Relaxed crystal structures

BaCu2O4 (I41/a), relaxed in PBE:
{"group": "I4_1/a", "origin": 2, "cell": {"a": 6.341, "c": 9.562}, "sites": [["Ba", "4b", 0, 0.25, 0.625], ["Cu", "8c", 0, 0, 0], ["O", "16f", 0.1479, 0.0041, 0.1684]]}

CsCuO2 (I41/amd), relaxed in PBE:
{"group": "I4_1/amd", "origin": 2, "cell": {"a": 5.481, "c": 24.65}, "sites": [["Cs", "8e", 0, 0.25, 0.1581], ["Cu", "8e", 0, 0.25, 0.0006], ["O", "16h", 0, -0.0018, 0.0499]]}
